Relaxed structures from a DFT study of these cases:
- MoO2Cl2 adsorbed on a full inhibitor layer of isopropanol (bound by iPrOH → C3H7O* + ½ H2; 3.9 per nm²) on bare Mo(110)
- the reaction MoO2Cl2 → MoO2Cl* + Cl* at a full inhibitor layer of isopropanol (bound by iPrOH → C3H7O* + ½ H2; 3.9 per nm²) on bare Mo(110)
- MoO2Cl2 adsorbed on a full inhibitor layer of isopropanol (bound by iPrOH → C3H7O* + ½ H2; 3.9 per nm²), less one molecule per cell, on bare Mo(110)
- the reaction MoO2Cl2 → MoO2Cl* + Cl* at a full inhibitor layer of isopropanol (bound by iPrOH → C3H7O* + ½ H2; 3.9 per nm²), less one molecule per cell, on bare Mo(110)

They can include metastable forms and reference structures, such as a clean host or a free molecule. Learned potentials proposed many of the starting structures, and made any amorphous part.

A slab (C15Cl2H35Mo89O7), relaxed in r2SCAN+rVV10 with the first 44 atoms held:
148
Lattice="12.9631 0 0 -6.1003 11.8623 0 0 0 25" pbc="T T F"
Mo 6.482 0 6
Mo 9.15 0.539 6
Mo 11.819 1.078 6
Mo 1.525 1.618 6
Mo 4.194 2.157 6
Mo 6.863 2.696 6
Mo 9.532 3.235 6
Mo -0.762 3.774 6
Mo 1.906 4.314 6
Mo 4.575 4.853 6
Mo 7.244 5.392 6
Mo -3.05 5.931 6
Mo -0.381 6.47 6
Mo 2.288 7.01 6
Mo 4.957 7.549 6
Mo 7.625 8.088 6
Mo -2.669 8.627 6
Mo 0 9.166 6
Mo 2.669 9.706 6
Mo 5.338 10.245 6
Mo -4.957 10.784 6
Mo -2.288 11.323 6
Mo 0 0 8.223
Mo 2.669 0.539 8.223
Mo 5.338 1.078 8.223
Mo 8.007 1.618 8.223
Mo 10.676 2.157 8.223
Mo 0.381 2.696 8.223
Mo 3.05 3.235 8.223
Mo 5.719 3.774 8.223
Mo 8.388 4.314 8.223
Mo -1.906 4.853 8.223
Mo 0.763 5.392 8.223
Mo 3.431 5.931 8.223
Mo 6.1 6.47 8.223
Mo 8.769 7.01 8.223
Mo -1.525 7.549 8.223
Mo 1.144 8.088 8.223
Mo 3.813 8.627 8.223
Mo 6.482 9.166 8.223
Mo -3.813 9.706 8.223
Mo -1.144 10.245 8.223
Mo 1.525 10.784 8.223
Mo 4.194 11.323 8.223
Mo 9.141 0.534 10.437
Mo 1.528 1.617 10.395
Mo 4.188 2.134 10.444
Mo -0.4 6.47 10.437
Mo 4.934 7.552 10.426
Mo 7.615 8.068 10.45
Mo -2.668 8.636 10.442
Mo 11.817 1.062 10.471
Mo 6.882 2.712 10.467
Mo 9.537 3.245 10.482
Mo -0.761 3.773 10.476
Mo 1.901 4.301 10.483
Mo 4.579 4.843 10.483
Mo 7.232 5.405 10.463
Mo 9.891 5.913 10.476
Mo 2.274 6.974 10.452
Mo 0.006 9.156 10.46
Mo 2.668 9.714 10.468
Mo 5.337 10.241 10.474
Mo -4.953 10.79 10.462
Mo -2.292 11.32 10.459
Mo 0.362 11.844 10.474
Mo 5.673 3.702 12.542
Mo 3.778 8.54 12.545
Mo -3.819 9.619 12.544
Mo 0.131 0.023 12.597
Mo 2.643 0.565 12.621
Mo 5.351 1.113 12.587
Mo 7.922 1.602 12.596
Mo 10.664 2.08 12.562
Mo 2.915 3.235 12.616
Mo 3.516 5.985 12.64
Mo 8.803 7.052 12.614
Mo -1.577 7.469 12.575
Mo 1.055 8.104 12.625
Mo 6.411 9.151 12.597
Mo 1.62 10.836 12.626
Mo 0.353 2.613 12.66
Mo -1.882 4.852 12.715
Mo 0.796 5.54 12.666
Mo 6.08 6.468 12.65
Mo -1.193 10.169 12.699
Mo 4.133 11.307 12.735
Mo 8.406 4.34 12.846
O -1.131 3.299 13.957
O 5.929 10.736 14.046
O -1.868 11.834 14.013
O 2.386 4.828 14.057
O 7.655 6.058 14.104
O 0.597 9.689 14.107
Cl 7.59 3.025 14.915
Mo 10.032 3.563 14.883
Cl 10.152 1.077 14.959
H 1.907 8.713 15.318
H -2.666 9.743 15.404
H 7.023 9.711 15.414
H 0.543 0.407 15.529
H 1.171 3.003 15.537
C 2.485 4.72 15.506
H 8.297 8.284 15.511
H 4.56 9.083 15.509
C 1.037 9.367 15.467
C 6.224 10.459 15.454
H -3.904 11.001 15.486
C -1.905 11.76 15.461
C 7.653 6.229 15.564
H 3.422 6.659 15.644
H -3.347 7.099 15.618
H 5.808 7.336 15.555
H -0.41 7.765 15.609
H 2.207 11.168 15.578
H 2.92 1.609 15.716
H 4.653 1.988 15.7
H 3.404 4.149 15.688
H 5.611 5.587 15.742
H 0.364 4.548 15.846
H -0.905 11.442 15.753
H 1.675 6.646 15.946
C -2.919 10.71 15.851
C 3.907 1.264 16.038
C 1.277 3.974 16.028
H 8.025 5.295 15.977
C 6.232 6.442 16.021
C 8.604 7.334 15.954
O 10.264 4.72 16.103
C 2.605 6.101 16.107
C 5.009 9.864 16.132
C -0.046 8.61 16.203
C 1.515 10.601 16.202
C 6.751 11.685 16.184
H 4.26 10.629 16.322
H -0.889 9.256 16.442
H 12.048 0.471 16.523
H 0.702 11.265 16.498
H -2.964 10.592 16.937
H 8.62 7.433 17.043
H 3.927 1.22 17.129
H 1.373 3.809 17.104
H 6.2 6.56 17.107
H 0.354 8.221 17.142
H 5.303 9.419 17.086
H 2.038 10.292 17.111
H -5.632 11.36 17.052
H 2.788 6.027 17.182

A slab (C15Cl2H35Mo89O7), relaxed in r2SCAN+rVV10 with the first 44 atoms held:
148
Lattice="12.9631 0 0 -6.1003 11.8623 0 0 0 25" pbc="T T F"
Mo 6.482 0 6
Mo 9.15 0.539 6
Mo 11.819 1.078 6
Mo 1.525 1.618 6
Mo 4.194 2.157 6
Mo 6.863 2.696 6
Mo 9.532 3.235 6
Mo -0.762 3.774 6
Mo 1.906 4.314 6
Mo 4.575 4.853 6
Mo 7.244 5.392 6
Mo -3.05 5.931 6
Mo -0.381 6.47 6
Mo 2.288 7.01 6
Mo 4.957 7.549 6
Mo 7.625 8.088 6
Mo -2.669 8.627 6
Mo 0 9.166 6
Mo 2.669 9.706 6
Mo 5.338 10.245 6
Mo -4.957 10.784 6
Mo -2.288 11.323 6
Mo 0 0 8.223
Mo 2.669 0.539 8.223
Mo 5.338 1.078 8.223
Mo 8.007 1.618 8.223
Mo 10.676 2.157 8.223
Mo 0.381 2.696 8.223
Mo 3.05 3.235 8.223
Mo 5.719 3.774 8.223
Mo 8.388 4.314 8.223
Mo -1.906 4.853 8.223
Mo 0.763 5.392 8.223
Mo 3.431 5.931 8.223
Mo 6.1 6.47 8.223
Mo 8.769 7.01 8.223
Mo -1.525 7.549 8.223
Mo 1.144 8.088 8.223
Mo 3.813 8.627 8.223
Mo 6.482 9.166 8.223
Mo -3.813 9.706 8.223
Mo -1.144 10.245 8.223
Mo 1.525 10.784 8.223
Mo 4.194 11.323 8.223
Mo 9.14 0.539 10.408
Mo 11.843 1.06 10.428
Mo 1.526 1.619 10.383
Mo 7.219 5.404 10.449
Mo -0.396 6.473 10.439
Mo 4.933 7.56 10.426
Mo 6.472 0.004 10.505
Mo 4.196 2.143 10.467
Mo 6.867 2.7 10.496
Mo 9.537 3.232 10.474
Mo -0.753 3.769 10.462
Mo 1.902 4.305 10.477
Mo 4.571 4.856 10.463
Mo 9.901 5.913 10.481
Mo 2.276 6.984 10.452
Mo 7.627 8.067 10.463
Mo -2.664 8.634 10.453
Mo 0.005 9.154 10.455
Mo 2.66 9.72 10.464
Mo 5.335 10.237 10.463
Mo -4.95 10.774 10.474
Mo -2.291 11.327 10.46
Mo 0.085 0.023 12.585
Mo 2.602 0.611 12.607
Mo 5.279 1.063 12.635
Mo 10.598 2.027 12.557
Mo 2.891 3.236 12.59
Mo 5.712 3.701 12.601
Mo 3.522 5.991 12.627
Mo 6.099 6.44 12.634
Mo 8.785 7.07 12.614
Mo -1.559 7.507 12.582
Mo 1.057 8.119 12.64
Mo 3.786 8.534 12.557
Mo 6.389 9.144 12.617
Mo -3.82 9.626 12.564
Mo 1.639 10.837 12.612
Mo 8.002 1.692 12.733
Mo 0.302 2.603 12.662
Mo 8.415 4.324 12.745
Mo -1.818 4.918 12.712
Mo 0.815 5.523 12.652
Mo -1.14 10.168 12.689
Mo 4.161 11.293 12.659
O -1.237 3.134 13.899
O 2.411 4.842 14.042
O 5.836 10.767 14.037
O -2.03 11.706 14.012
O 7.657 5.975 14.076
O 0.66 9.72 14.13
Cl 6.227 2.175 14.624
Mo 9.802 3.246 14.747
H -3.953 10.347 15.173
Cl -2.07 5.439 15.267
H -2.439 9.43 15.323
H 2.052 8.991 15.417
H 2.24 11.469 15.428
C -2.231 11.583 15.448
H 2.115 0.944 15.543
H 1.327 2.952 15.467
C 2.5 4.758 15.494
C 7.593 6.049 15.54
C 1.143 9.6 15.504
C 5.965 10.765 15.487
H -0.434 1.009 15.552
H 5.472 6.404 15.592
H -3.914 7.626 15.635
H 7.367 8.187 15.597
H 5.142 8.772 15.605
H 3.634 1.85 15.715
H 3.465 4.275 15.692
H 5.928 4.691 15.683
H 3.269 6.769 15.652
C -2.986 10.297 15.697
H 6.995 10.447 15.684
H 10.822 0.628 15.846
H 0.402 4.415 15.842
H -0.27 7.995 15.825
H 8.296 5.292 15.896
H 1.518 6.62 15.865
H 3.972 10.076 15.862
H -1.232 11.54 15.888
C 11.849 0.297 16.029
C 3.122 0.922 15.974
O 8.853 2.675 16.048
C 1.356 3.907 15.998
C 6.2 5.698 16.002
C 8.039 7.418 15.99
C 2.479 6.149 16.082
C 4.995 9.755 16.06
C 1.513 10.956 16.066
H 0.647 11.612 16.157
C 0.132 8.863 16.356
H -0.695 9.512 16.642
H -3.188 10.152 16.762
H 12.028 0.309 17.107
H 3.033 0.86 17.061
H 1.475 3.704 17.065
H 6.156 5.739 17.094
H 8.035 7.466 17.082
H 5.132 9.668 17.141
H 1.95 10.838 17.061
H 2.612 6.1 17.165
H 0.611 8.512 17.272

A slab (C15Cl2H35Mo89O7), relaxed in r2SCAN+rVV10 with the first 44 atoms held:
148
Lattice="12.9631 0 0 -6.1003 11.8623 0 0 0 25" pbc="T T F"
Mo 6.482 0 6
Mo 9.15 0.539 6
Mo 11.819 1.078 6
Mo 1.525 1.618 6
Mo 4.194 2.157 6
Mo 6.863 2.696 6
Mo 9.532 3.235 6
Mo -0.762 3.774 6
Mo 1.906 4.314 6
Mo 4.575 4.853 6
Mo 7.244 5.392 6
Mo -3.05 5.931 6
Mo -0.381 6.47 6
Mo 2.288 7.01 6
Mo 4.957 7.549 6
Mo 7.625 8.088 6
Mo -2.669 8.627 6
Mo 0 9.166 6
Mo 2.669 9.706 6
Mo 5.338 10.245 6
Mo -4.957 10.784 6
Mo -2.288 11.323 6
Mo 0 0 8.223
Mo 2.669 0.539 8.223
Mo 5.338 1.078 8.223
Mo 8.007 1.618 8.223
Mo 10.676 2.157 8.223
Mo 0.381 2.696 8.223
Mo 3.05 3.235 8.223
Mo 5.719 3.774 8.223
Mo 8.388 4.314 8.223
Mo -1.906 4.853 8.223
Mo 0.763 5.392 8.223
Mo 3.431 5.931 8.223
Mo 6.1 6.47 8.223
Mo 8.769 7.01 8.223
Mo -1.525 7.549 8.223
Mo 1.144 8.088 8.223
Mo 3.813 8.627 8.223
Mo 6.482 9.166 8.223
Mo -3.813 9.706 8.223
Mo -1.144 10.245 8.223
Mo 1.525 10.784 8.223
Mo 4.194 11.323 8.223
Mo 9.122 0.539 10.423
Mo 1.529 1.619 10.428
Mo 6.87 2.715 10.447
Mo -3.046 5.927 10.419
Mo -0.393 6.474 10.425
Mo 2.281 6.973 10.443
Mo -2.669 8.637 10.449
Mo 11.825 1.077 10.473
Mo 4.2 2.144 10.462
Mo 9.544 3.237 10.473
Mo -0.752 3.76 10.483
Mo 1.903 4.297 10.481
Mo 4.575 4.842 10.47
Mo 7.23 5.407 10.453
Mo 4.962 7.558 10.474
Mo 7.627 8.086 10.457
Mo 0 9.156 10.465
Mo 2.663 9.692 10.457
Mo 5.33 10.262 10.468
Mo -4.968 10.793 10.475
Mo -2.296 11.328 10.458
Mo 0.365 11.844 10.484
Mo -3.749 9.707 12.545
Mo 0.116 0.033 12.619
Mo 2.659 0.565 12.647
Mo 5.412 1.141 12.593
Mo 7.997 1.511 12.619
Mo 10.627 2.092 12.586
Mo 2.949 3.254 12.598
Mo 5.761 3.717 12.645
Mo 8.378 4.374 12.615
Mo 0.792 5.528 12.634
Mo 3.494 5.979 12.643
Mo 6.04 6.471 12.613
Mo 8.765 7.049 12.642
Mo -1.614 7.488 12.566
Mo 1.052 8.097 12.622
Mo 3.746 8.52 12.563
Mo 1.631 10.799 12.62
Mo 4.2 11.24 12.607
Mo 0.288 2.647 12.697
Mo -1.865 4.895 12.664
Mo 6.494 9.138 12.7
Mo -1.213 10.218 12.739
O -1.331 3.341 14.006
O 5.814 10.804 14.046
O 4.318 0.068 14.062
O 2.363 4.821 14.056
O 7.226 7.515 14.107
O 0.523 9.666 14.088
Mo 9.791 3.925 14.783
Cl 9.339 1.49 14.909
Cl 7.15 3.977 14.885
H 1.281 2.888 15.44
H -0.531 7.563 15.419
H -3.504 8.136 15.391
H 1.709 8.618 15.36
C 4.339 0.113 15.516
H 0.347 0.623 15.473
C 2.461 4.69 15.5
H 7.975 6.203 15.471
C 7.532 7.194 15.507
C 0.824 9.258 15.462
C 5.921 10.767 15.498
H 6.155 1.284 15.582
H 4.277 9.371 15.595
H -3.747 11.152 15.619
H 4.664 2.229 15.653
H 3.422 4.189 15.678
H 3.243 6.69 15.697
H 6.711 10.039 15.695
H 1.735 11.192 15.742
H 2.431 1.056 15.751
H 0.357 4.35 15.826
H 5.554 6.44 15.836
H -1.275 11.049 15.82
H 11.648 0.99 15.944
O 9.958 5.159 15.942
C 2.923 0.123 16.037
C 12.447 0.256 16.031
C 5.14 1.303 15.985
C 1.31 3.837 15.986
H 1.499 6.535 15.988
C -0.329 8.453 16.024
H 3.85 11.049 15.961
C 2.468 6.059 16.139
C 8.588 8.127 16.055
H -1.245 9.049 16.056
C 4.616 10.288 16.086
H 8.234 9.151 16.183
C 6.259 7.125 16.314
C 1.204 10.444 16.331
H 5.786 8.099 16.42
H 0.343 10.917 16.798
H 8.919 7.748 17.024
H -0.097 8.133 17.043
H 2.918 0.045 17.127
H 12.727 0.163 17.084
H 5.198 1.312 17.077
H 1.417 3.619 17.051
H 1.868 10.103 17.129
H 2.651 5.969 17.212
H 4.736 10.09 17.154
H 6.489 6.739 17.311

A slab (C15H35Mo88O5), relaxed in r2SCAN+rVV10 with the first 44 atoms held:
143
Lattice="12.9631 0 0 -6.1003 11.8623 0 0 0 25" pbc="T T F"
Mo 6.482 0 6
Mo 9.15 0.539 6
Mo 11.819 1.078 6
Mo 1.525 1.618 6
Mo 4.194 2.157 6
Mo 6.863 2.696 6
Mo 9.532 3.235 6
Mo -0.762 3.774 6
Mo 1.906 4.314 6
Mo 4.575 4.853 6
Mo 7.244 5.392 6
Mo -3.05 5.931 6
Mo -0.381 6.47 6
Mo 2.288 7.01 6
Mo 4.957 7.549 6
Mo 7.625 8.088 6
Mo -2.669 8.627 6
Mo 0 9.166 6
Mo 2.669 9.706 6
Mo 5.338 10.245 6
Mo -4.957 10.784 6
Mo -2.288 11.323 6
Mo 0 0 8.223
Mo 2.669 0.539 8.223
Mo 5.338 1.078 8.223
Mo 8.007 1.618 8.223
Mo 10.676 2.157 8.223
Mo 0.381 2.696 8.223
Mo 3.05 3.235 8.223
Mo 5.719 3.774 8.223
Mo 8.388 4.314 8.223
Mo -1.906 4.853 8.223
Mo 0.763 5.392 8.223
Mo 3.431 5.931 8.223
Mo 6.1 6.47 8.223
Mo 8.769 7.01 8.223
Mo -1.525 7.549 8.223
Mo 1.144 8.088 8.223
Mo 3.813 8.627 8.223
Mo 6.482 9.166 8.223
Mo -3.813 9.706 8.223
Mo -1.144 10.245 8.223
Mo 1.525 10.784 8.223
Mo 4.194 11.323 8.223
Mo 9.14 0.545 10.427
Mo 1.518 1.619 10.43
Mo 6.867 2.698 10.43
Mo -3.038 5.923 10.437
Mo -0.394 6.464 10.439
Mo 11.814 1.071 10.462
Mo 4.193 2.131 10.46
Mo 9.533 3.237 10.462
Mo -0.757 3.778 10.463
Mo 1.91 4.309 10.469
Mo 4.569 4.845 10.452
Mo 7.244 5.4 10.46
Mo 2.27 6.985 10.456
Mo 4.958 7.555 10.467
Mo 7.622 8.068 10.457
Mo -2.671 8.625 10.452
Mo 0 9.152 10.483
Mo 2.665 9.708 10.472
Mo 5.339 10.254 10.472
Mo -4.971 10.782 10.465
Mo -2.293 11.324 10.465
Mo 0.367 11.846 10.508
Mo -3.784 9.676 12.54
Mo 0.105 0.034 12.617
Mo 2.662 0.526 12.645
Mo 5.408 1.156 12.608
Mo 8.006 1.59 12.609
Mo 10.677 2.155 12.572
Mo 0.33 2.618 12.594
Mo 2.986 3.244 12.588
Mo 5.75 3.771 12.575
Mo 8.377 4.283 12.558
Mo -1.898 4.852 12.618
Mo 0.707 5.415 12.645
Mo 3.463 5.986 12.629
Mo 6.034 6.409 12.647
Mo 8.725 7.038 12.646
Mo -1.625 7.494 12.579
Mo 1.035 8.102 12.619
Mo 3.761 8.538 12.555
Mo 1.647 10.849 12.633
Mo 6.465 9.136 12.71
Mo 4.199 11.281 12.653
Mo -1.227 10.192 12.76
O 2.356 4.811 14.037
O 4.284 0.059 14.072
O 0.578 9.707 14.092
O 5.842 10.805 14.057
O 7.203 7.291 14.187
H 8.165 5.878 15.305
H 1.808 8.768 15.412
C 4.196 0.12 15.52
H 1.477 2.806 15.478
C 2.463 4.724 15.482
H 5.734 5.504 15.51
C 7.499 6.73 15.501
C 0.947 9.446 15.479
C 5.927 10.829 15.506
H 2.053 0.338 15.601
H 12.378 1.094 15.599
H 3.807 2.225 15.613
H -0.471 7.829 15.631
H 5.217 8.803 15.56
H -3.487 10.52 15.575
H 2.172 11.215 15.555
H 10.679 0.629 15.742
H 5.526 1.817 15.655
H 3.467 4.324 15.672
H 3.109 6.769 15.664
H 6.969 10.581 15.736
H 0.406 4.18 15.802
H -3.83 8.097 15.778
H 3.965 10.021 15.82
H 1.362 6.52 15.859
H -1.157 11.279 15.883
C 11.7 0.349 16.023
C 4.535 1.511 16.002
C 1.403 3.772 15.991
C 5.001 9.76 16.04
C -3.273 11.518 15.968
C 2.347 6.105 16.083
C 6.248 6.206 16.174
C -0.19 8.732 16.181
C 1.412 10.716 16.164
C 8.242 7.765 16.317
H -1.078 9.362 16.258
H 0.608 11.432 16.327
H 5.558 7.008 16.438
H 7.607 8.63 16.518
H 11.786 0.368 17.112
H 4.513 1.543 17.095
H 1.521 3.606 17.064
H 6.527 5.676 17.088
H 5.118 9.649 17.121
H 1.849 10.465 17.134
H -3.318 11.484 17.06
H 2.473 6.055 17.167
H 0.119 8.446 17.189
H 8.553 7.336 17.272

A slab (C15Cl2H35Mo89O7), relaxed in r2SCAN+rVV10 with the first 44 atoms held:
148
Lattice="12.9631 0 0 -6.1003 11.8623 0 0 0 25" pbc="T T F"
Mo 6.482 0 6
Mo 9.15 0.539 6
Mo 11.819 1.078 6
Mo 1.525 1.618 6
Mo 4.194 2.157 6
Mo 6.863 2.696 6
Mo 9.532 3.235 6
Mo -0.762 3.774 6
Mo 1.906 4.314 6
Mo 4.575 4.853 6
Mo 7.244 5.392 6
Mo -3.05 5.931 6
Mo -0.381 6.47 6
Mo 2.288 7.01 6
Mo 4.957 7.549 6
Mo 7.625 8.088 6
Mo -2.669 8.627 6
Mo 0 9.166 6
Mo 2.669 9.706 6
Mo 5.338 10.245 6
Mo -4.957 10.784 6
Mo -2.288 11.323 6
Mo 0 0 8.223
Mo 2.669 0.539 8.223
Mo 5.338 1.078 8.223
Mo 8.007 1.618 8.223
Mo 10.676 2.157 8.223
Mo 0.381 2.696 8.223
Mo 3.05 3.235 8.223
Mo 5.719 3.774 8.223
Mo 8.388 4.314 8.223
Mo -1.906 4.853 8.223
Mo 0.763 5.392 8.223
Mo 3.431 5.931 8.223
Mo 6.1 6.47 8.223
Mo 8.769 7.01 8.223
Mo -1.525 7.549 8.223
Mo 1.144 8.088 8.223
Mo 3.813 8.627 8.223
Mo 6.482 9.166 8.223
Mo -3.813 9.706 8.223
Mo -1.144 10.245 8.223
Mo 1.525 10.784 8.223
Mo 4.194 11.323 8.223
Mo 9.149 0.527 10.424
Mo 11.836 1.049 10.431
Mo 1.53 1.627 10.394
Mo -0.405 6.471 10.441
Mo 4.929 7.556 10.426
Mo 6.471 0.008 10.517
Mo 4.201 2.144 10.475
Mo 6.863 2.71 10.46
Mo 9.523 3.227 10.463
Mo -0.755 3.779 10.469
Mo 1.903 4.299 10.477
Mo 4.572 4.852 10.472
Mo 7.219 5.412 10.451
Mo 9.897 5.927 10.468
Mo 2.271 6.97 10.455
Mo 7.617 8.075 10.459
Mo -2.671 8.64 10.451
Mo -0.001 9.156 10.457
Mo 2.655 9.702 10.461
Mo 5.328 10.223 10.469
Mo -4.95 10.781 10.468
Mo -2.284 11.335 10.477
Mo 10.693 2.101 12.492
Mo 0.101 0.033 12.568
Mo 2.623 0.596 12.615
Mo 2.891 3.241 12.595
Mo 5.752 3.684 12.582
Mo 3.517 5.972 12.633
Mo 6.079 6.465 12.632
Mo 8.794 7.061 12.633
Mo -1.582 7.449 12.587
Mo 1.044 8.08 12.639
Mo 3.758 8.537 12.551
Mo 6.377 9.154 12.605
Mo -3.828 9.614 12.563
Mo 1.586 10.755 12.584
Mo 5.346 1.088 12.678
Mo 0.315 2.625 12.668
Mo 8.434 4.32 12.726
Mo -1.851 4.84 12.721
Mo 0.786 5.529 12.672
Mo -1.197 10.165 12.704
Mo 4.08 11.314 12.716
Mo 8.014 1.641 12.754
O 9.628 1.083 14.041
O -1.262 3.234 13.98
O 5.84 10.773 14.009
O 2.382 4.839 14.052
O 7.634 5.954 14.051
O 0.583 9.66 14.105
O -1.988 11.769 14.052
Mo 9.715 3.071 14.577
Cl 6.394 2.273 14.742
H -4.126 10.713 15.244
H -2.752 9.589 15.329
H 1.956 8.953 15.428
H 2.101 11.424 15.414
H 0.111 0.726 15.543
H 2.319 1.318 15.487
H 1.053 3.101 15.522
C 2.426 4.77 15.506
C 7.597 5.973 15.518
H 4.656 8.981 15.504
C 1.033 9.546 15.488
C 5.991 10.673 15.453
C -2.241 11.69 15.483
H 5.52 5.408 15.576
H 3.428 6.678 15.64
H -3.406 6.856 15.639
H 6.902 10.083 15.607
H 3.319 4.177 15.738
H 5.806 7.156 15.664
H 8.213 8.019 15.725
C -3.165 10.519 15.736
H 3.945 1.962 15.785
H 0.288 4.674 15.771
H 7.94 4.984 15.825
H 1.67 6.741 15.847
H -0.306 7.881 15.786
H 11.344 0.778 15.918
H 3.904 10.531 15.923
C 12.259 0.194 16.042
C 3.274 1.127 15.985
C 1.176 4.077 15.999
C 6.178 6.18 15.986
C 8.55 7.024 16.031
C 4.807 9.93 16.028
C 1.375 10.909 16.05
H -1.272 11.515 15.951
C 2.568 6.164 16.074
H 0.5 11.553 16.128
C 0 8.796 16.301
H -0.886 9.406 16.474
Cl 10.059 3.886 16.757
H -3.344 10.382 16.805
H 1.805 10.799 17.048
H 12.486 0.124 17.109
H 3.1 1.064 17.062
H 1.223 3.927 17.079
H 6.14 6.131 17.077
H 8.596 6.978 17.121
H 4.97 9.725 17.088
H 2.691 6.114 17.159
H 0.419 8.524 17.272
